Relaxed surfaces of Sr3Ag4Ga4 (Immm)

Miller indices refer to the conventional cell with roughly a = 15.3 Å, b = 7.5 Å, c = 4.6 Å. A slab's termination, or an adsorbate's site, needn't be the most stable one. Unless it was free, the lattice is the bulk crystal's, which may come from another functional.

A (100) slab (8 Ag, 8 Ga and 6 Sr atoms), relaxed in r2SCAN with the first 8 atoms held:
22
Lattice="4.6919 0 0 0 7.3629 0 0 0 28.3848" pbc="T T F"
Sr 2.346 3.681 11.24
Sr 2.346 0 13.208
Ga 0 2.449 13.208
Ga 0 4.914 13.208
Sr 2.346 3.681 15.177
Ag 0 1.396 15.711
Ag 0 5.967 15.711
Ga 2.346 0 16.514
Sr 0 0 7.644
Ag 2.346 2.255 8.482
Ag 2.346 5.108 8.482
Ga 0 3.681 8.859
Ga 2.346 0 9.869
Ag 0 1.397 10.689
Ag 0 5.966 10.689
Ga 0 3.681 17.417
Ag 2.346 2.281 18.109
Ag 2.346 5.082 18.109
Sr 0 0 18.741
Ga 2.346 1.234 20.602
Ga 2.346 6.129 20.602
Sr 0 3.681 20.707

A (100) slab (8 Ag, 8 Ga and 6 Sr atoms), relaxed in r2SCAN:
22
Lattice="4.6919 0 0 0 7.3629 0 0 0 29.4888" pbc="T T F"
Ga 0 3.681 7.992
Sr 0 0 8.73
Ag 2.346 2.364 8.683
Ag 2.346 4.999 8.683
Ga 2.346 1.226 10.973
Ga 2.346 6.137 10.973
Sr 0 3.681 11.186
Sr 0 0 12.923
Ag 2.346 2.275 13.553
Ag 2.346 5.088 13.553
Ga 0 3.681 14.377
Ga 2.346 0 15.112
Ag 0 1.406 15.935
Ag 0 5.957 15.935
Sr 2.346 3.681 16.566
Sr 2.346 0 18.303
Ga 0 2.456 18.515
Ga 0 4.907 18.515
Ag 0 1.318 20.805
Sr 2.346 3.681 20.759
Ag 0 6.045 20.805
Ga 2.346 0 21.497

A (411) slab (16 Ag, 16 Ga and 12 Sr atoms), relaxed in r2SCAN with the first 20 atoms held:
44
Lattice="8.7307 0 0 0.6774 10.8868 0 0 0 25.5035" pbc="T T F"
Ga 0.221 1.92 10.938
Ga 8.147 6.585 11.079
Ag 5.709 5.14 11.338
Sr 0.677 9.535 11.321
Sr 5.626 1.438 11.393
Ag 6.22 8.623 11.448
Sr 2.521 4.228 11.465
Ga 3.782 7.178 11.707
Ga 2.3 0.957 11.848
Ag 8.064 4.049 12.369
Ag 1.344 6.838 13.135
Ga 7.108 9.93 13.656
Ga 5.626 3.709 13.796
Sr 6.887 6.659 14.038
Ag 3.188 2.264 14.056
Sr 3.782 9.449 14.11
Sr 8.731 1.352 14.182
Ag 3.699 5.747 14.165
Ga 1.261 4.302 14.425
Ga 9.187 8.967 14.565
Ag 5.887 1.79 8.316
Ga 2.672 4.815 8.374
Sr 2.659 1.374 8.466
Sr 4.84 7.275 8.517
Ga 1.954 9.285 8.46
Ag 8.156 0.32 8.792
Sr 8.121 4.281 8.813
Ga 4.885 4.05 8.936
Ag 8.049 8.28 8.864
Ga 6.237 10.14 8.928
Ag 1.677 6.892 9.597
Ag 3.904 9.74 10.518
Ag 5.504 1.147 14.986
Ag 7.731 3.994 15.906
Ga 3.171 0.747 16.576
Ag 1.36 2.607 16.639
Ga 4.523 6.836 16.568
Sr 1.287 6.606 16.691
Ag 1.252 10.567 16.712
Ga 7.454 1.602 17.043
Sr 4.568 3.611 16.987
Sr 6.749 9.513 17.037
Ga 6.737 6.072 17.13
Ag 3.521 9.096 17.188

A (121) slab (16 Ag, 16 Ga and 12 Sr atoms), relaxed in r2SCAN with the first 22 atoms held:
44
Lattice="8.6577 0 0 -2.9841 10.4918 0 0 0 25.5685" pbc="T T F"
Ag 0.718 7.51 10.543
Ga 1.253 10.299 10.734
Ga 0.112 1.173 10.893
Sr -0.428 4.428 10.988
Ag 6.161 1.845 11.23
Sr 4.108 8.755 11.363
Ag 5.04 5.173 11.495
Sr 2.971 2.59 11.737
Ga 2.431 5.845 11.832
Ga -1.694 7.211 11.991
Ag -1.159 9.999 12.182
Ag 4.973 0.527 13.387
Ga 5.508 3.316 13.577
Ga 1.383 4.682 13.736
Sr 0.843 7.937 13.832
Ag -1.226 5.354 14.073
Sr -0.294 1.772 14.206
Ag -2.346 8.682 14.339
Sr 4.242 6.099 14.58
Ga 3.702 9.354 14.676
Ga 2.561 0.228 14.835
Ag 3.096 3.016 15.025
Ag -0.678 4.17 7.986
Sr 6.73 0.899 8.06
Ga 4.607 8.208 8.123
Ga -0.054 6.679 8.151
Sr 2.897 5.265 8.497
Ag 2.085 8.52 8.465
Sr -1.199 9.663 8.692
Ag 3.708 1.934 8.845
Ga 1.029 2.328 8.817
Ag 6.165 6.46 9.207
Ga 5.643 3.691 9.255
Ga -1.829 6.835 16.314
Ag 6.306 4.067 16.362
Ag 0.106 8.592 16.723
Ga 2.785 8.199 16.751
Sr 5.013 0.863 16.877
Ag 1.729 2.006 17.103
Sr 0.917 5.262 17.072
Ga 7.865 2.319 17.446
Ga 3.868 3.848 17.417
Sr 5.742 9.627 17.509
Ag 4.492 6.357 17.582

A (001) slab (20 Ag, 20 Ga and 15 Sr atoms), relaxed in r2SCAN with the first 11 atoms held:
55
Lattice="7.3629 0 0 0 14.9531 0 0 0 24.7837" pbc="T T F"
Ga 1.233 0 12.392
Ga 6.13 0 12.392
Ag 2.285 2.503 12.392
Ag 5.078 2.503 12.392
Ga 0 4.17 12.392
Sr 3.681 5.508 12.392
Sr 0 7.477 12.392
Sr 3.681 9.445 12.392
Ga 0 10.783 12.392
Ag 2.285 12.451 12.392
Ag 5.078 12.451 12.392
Sr 3.681 5.314 7.628
Sr 3.681 9.639 7.628
Ga 1.236 0 7.679
Ga 6.127 0 7.679
Ga 0 4.113 7.691
Ga 0 10.84 7.691
Ag 2.223 2.437 8.017
Ag 5.14 2.437 8.017
Sr 0 7.477 8.033
Ag 2.223 12.516 8.017
Ag 5.14 12.516 8.017
Ga 2.463 7.477 9.924
Ga 4.9 7.477 9.924
Sr 0 1.934 10.114
Ga 3.681 3.313 10.116
Ag 1.413 4.966 10.065
Ag 5.95 4.966 10.065
Ag 1.413 9.987 10.065
Ag 5.95 9.987 10.065
Ga 3.681 11.64 10.116
Sr 0 13.019 10.114
Sr 3.681 0 10.163
Sr 3.681 0 14.621
Sr 0 1.934 14.67
Ga 3.681 3.313 14.668
Ag 1.413 4.966 14.719
Ag 5.95 4.966 14.719
Ag 1.413 9.987 14.719
Ag 5.95 9.987 14.719
Ga 3.681 11.64 14.668
Sr 0 13.019 14.67
Ga 2.463 7.477 14.86
Ga 4.9 7.477 14.86
Ag 2.223 2.437 16.767
Ag 5.14 2.437 16.767
Sr 0 7.477 16.751
Ag 2.223 12.516 16.767
Ag 5.14 12.516 16.767
Ga 1.236 0 17.104
Ga 6.127 0 17.104
Ga 0 4.113 17.093
Ga 0 10.84 17.093
Sr 3.681 5.314 17.155
Sr 3.681 9.639 17.155

A (011) slab (24 Ag, 24 Ga and 18 Sr atoms), relaxed in r2SCAN with the first 26 atoms held:
66
Lattice="8.6577 0 0 -0.1468 15.0793 0 0 0 27.2704" pbc="T T F"
Sr 3.827 4.37 11.657
Sr 7.227 6.355 11.657
Sr 8.082 11.909 11.657
Sr 2.824 13.894 11.657
Ag 4.973 1.348 12.407
Ag 0.638 3.871 12.407
Ag 0.571 8.887 12.407
Ag 4.893 11.411 12.407
Ga 6.687 3.376 12.973
Ga 2.284 10.916 12.973
Sr 8.364 0.504 13.635
Ga 2.561 2.171 13.635
Ga 1.106 6.376 13.635
Sr 3.961 8.043 13.635
Ga 6.816 9.71 13.635
Ga 5.362 13.916 13.635
Ga 5.638 5.171 14.298
Ga 1.236 12.711 14.298
Ag 3.03 4.676 14.863
Ag 7.352 7.2 14.863
Ag 7.285 12.216 14.863
Ag 2.95 14.739 14.863
Sr 5.098 2.192 15.614
Sr 8.498 4.177 15.614
Sr 0.696 9.732 15.614
Sr 4.096 11.717 15.614
Sr 6.245 8.489 7.74
Sr 2.188 6.494 7.774
Ga 5.229 5.441 8.542
Ag 7.834 5.692 8.645
Ag 3.51 3.433 8.765
Ag 8.296 10.834 8.764
Ag 3.817 13.469 8.803
Ga 1.174 12.999 8.948
Ga 5.765 11.823 9.477
Ga 0.101 8.397 9.639
Ga 4.035 1.042 9.7
Sr 7.042 2.488 9.7
Ga 1.125 4.386 9.839
Sr 2.889 10.166 9.903
Ga 4.397 7.285 10.081
Ga 0.013 14.784 10.211
Ag 1.705 1.838 10.741
Ag 5.987 14.36 10.661
Ag 6.134 9.34 10.872
Ag 1.894 6.887 11.02
Ag 6.029 9.2 16.251
Ag 1.789 6.747 16.399
Ag 6.218 14.249 16.529
Ag 1.936 1.727 16.609
Ga 7.91 1.303 17.06
Ga 3.526 8.802 17.189
Sr 5.034 5.921 17.367
Ga 6.798 11.7 17.431
Ga 7.821 7.689 17.632
Sr 0.881 13.599 17.57
Ga 3.888 15.044 17.571
Ga 2.158 4.264 17.793
Ga 6.748 3.087 18.322
Ag 4.106 2.618 18.468
Ag 8.284 5.253 18.507
Ag 4.413 12.653 18.506
Ag 0.089 10.394 18.625
Ga 2.693 10.646 18.728
Sr 1.678 7.598 19.531
Sr 5.735 9.593 19.496

A (101) slab (24 Ag, 24 Ga and 18 Sr atoms), relaxed in r2SCAN with the first 24 atoms held:
66
Lattice="8.6577 0 0 -2.3959 13.3281 0 0 0 28.83" pbc="T T F"
Sr 0.294 3.929 12.177
Sr 3.425 10.593 12.177
Sr 3.559 6.463 12.766
Sr -1.967 13.127 12.766
Ga 3.149 2.588 13.166
Ga 6.28 9.252 13.166
Ag 5.561 3.979 13.666
Ag 6.749 6.507 13.666
Ag 0.034 10.644 13.666
Ag 1.222 13.171 13.666
Ga 7.275 2.012 14.415
Ga 0.7 6.444 14.415
Ga 1.748 8.676 14.415
Ga 3.831 13.108 14.415
Ag 1.226 1.949 15.164
Ag 2.413 4.476 15.164
Ag 4.357 8.613 15.164
Ag 5.544 11.141 15.164
Ga 4.825 5.868 15.664
Ga -0.701 12.532 15.664
Sr 4.415 1.993 16.064
Sr -1.112 8.657 16.064
Sr 7.68 4.527 16.653
Sr 2.154 11.191 16.653
Sr 1.29 3.432 8.126
Sr 4.88 5.741 8.251
Sr -0.826 12.196 8.269
Ga 4.397 2.25 8.637
Ga -0.994 8.687 8.78
Ag 6.835 3.339 9.406
Ag -0.711 5.999 9.494
Ag 1.396 10.051 9.482
Ag 2.319 12.782 9.456
Ga 8.431 1.215 9.692
Ga 1.963 6.014 9.732
Ga 4.938 12.372 9.819
Ga 3.167 8.121 9.859
Ag 2.485 1.216 10.461
Ag 3.525 3.865 10.729
Ag 5.73 7.834 10.662
Ag 6.635 10.483 10.734
Ga 5.997 5.142 11.209
Ga 0.466 11.875 11.221
Sr 5.67 1.427 11.623
Sr 0.23 8.096 11.667
Sr 7.831 0.365 17.207
Sr 2.218 7.024 17.163
Ga 1.981 3.245 17.609
Ga 5.109 9.978 17.621
Ag 4.471 4.637 18.096
Ag -1.077 11.255 18.101
Ag 5.375 7.286 18.168
Ag 2.359 0.576 18.369
Ga 6.167 2.748 19.011
Ga -0.72 6.999 18.971
Ga 5.071 0.577 19.138
Ga 0.485 9.106 19.098
Ag 1.052 5.069 19.348
Ag 3.158 9.121 19.336
Ag 0.129 2.338 19.374
Ag 4.27 11.781 19.424
Ga 3.442 6.433 20.05
Ga -1.95 12.87 20.193
Sr 3.273 2.924 20.561
Sr 6.226 9.379 20.579
Sr 1.158 11.688 20.704

A (211) slab (12 Ag, 12 Ga and 9 Sr atoms), relaxed in r2SCAN with the first 13 atoms held:
33
Lattice="8.6577 0 0 1.8595 8.5304 0 0 0 25.4783" pbc="T T F"
Sr 6.958 0.371 10.784
Ag 6.833 3.66 11.197
Ga 4.421 2.214 11.502
Ga 6.097 6.316 11.907
Ag 3.685 4.87 12.212
Sr 3.559 8.16 12.625
Ga 8.546 2.378 12.868
Ag 4.889 0.139 13.368
Ag 2.497 2.718 13.538
Sr 8.952 5.694 13.453
Ga 7.498 0.479 14.039
Sr 5.687 3.228 14.281
Ag 5.561 6.518 14.694
Ag 7.821 0.914 7.973
Ga 7.407 7.864 8.179
Ga 7.335 3.392 8.607
Ag 5.125 2.069 8.872
Sr 4.882 5.508 8.895
Ga 2.984 8.18 9.221
Ag 8.081 5.777 9.862
Sr 1.599 2.946 10.025
Ag 5.529 8.505 10.05
Ga 2.032 6.207 10.344
Ga 3.113 4.966 15.027
Ga 2.905 0.495 15.521
Ag 2.451 7.727 15.544
Sr 9.099 2.49 16.288
Ag 3.636 2.743 16.59
Ag 9.683 5.652 16.579
Ga 7.145 5.289 16.674
Sr 7.741 8.459 16.742
Ga 5.971 3.353 17.514
Sr 4.223 6.158 17.731

A (310) slab (12 Ag, 12 Ga and 9 Sr atoms), relaxed in r2SCAN with the first 13 atoms held:
33
Lattice="4.6919 0 0 2.3459 13.337 0 0 0 27.3488" pbc="T T F"
Sr 2.346 6.136 11.394
Sr 2.346 10.288 11.828
Sr 4.692 1.103 12.261
Ag 2.346 3.295 13.1
Ag 4.692 7.729 13.117
Ga 4.692 4.902 13.217
Ga 4.692 12.316 13.2
Ga 2.346 1.021 14.582
Ga 2.346 8.435 14.565
Ag 2.346 5.608 14.665
Ag 4.692 10.042 14.683
Sr 2.346 12.234 15.521
Sr 4.692 3.049 15.955
Sr 2.346 4.286 7.836
Sr 2.347 8.74 8.166
Ga 4.691 6.374 8.822
Ag 4.691 1.598 9.145
Ga 2.344 12.232 9.183
Ag 4.693 10.781 9.469
Ag 2.344 0.163 9.774
Ag 4.691 4.103 10.325
Ga 4.692 8.289 10.415
Ga 2.345 2.716 10.516
Sr 4.693 7.136 16.377
Ag 2.348 9.259 17.181
Ga 2.346 4.936 17.394
Ga 4.694 10.573 17.454
Ag 4.694 13.149 18.098
Ag 2.345 2.506 18.326
Ag 2.347 11.695 18.524
Ga 4.693 1.076 18.608
Ga 2.348 7.061 18.57
Sr 4.692 4.489 19.56
